Relaxed crystal structures

Co3ZnB2 (C2/m), relaxed in r2SCAN:
{"group": "C2/m", "cell": {"a": 9.671, "b": 2.696, "c": 8.526, "beta": 100.63}, "sites": [["Co", "4i", 0.0121, 0, 0.2119], ["Co", "4i", 0.1343, 0, 0.5009], ["Co", "4i", 0.287, 0, 0.246], ["Zn", "4i", 0.3638, 0, 0.9799], ["B", "4i", 0.3406, 0, 0.6829], ["B", "4i", 0.4847, 0, 0.386]]}
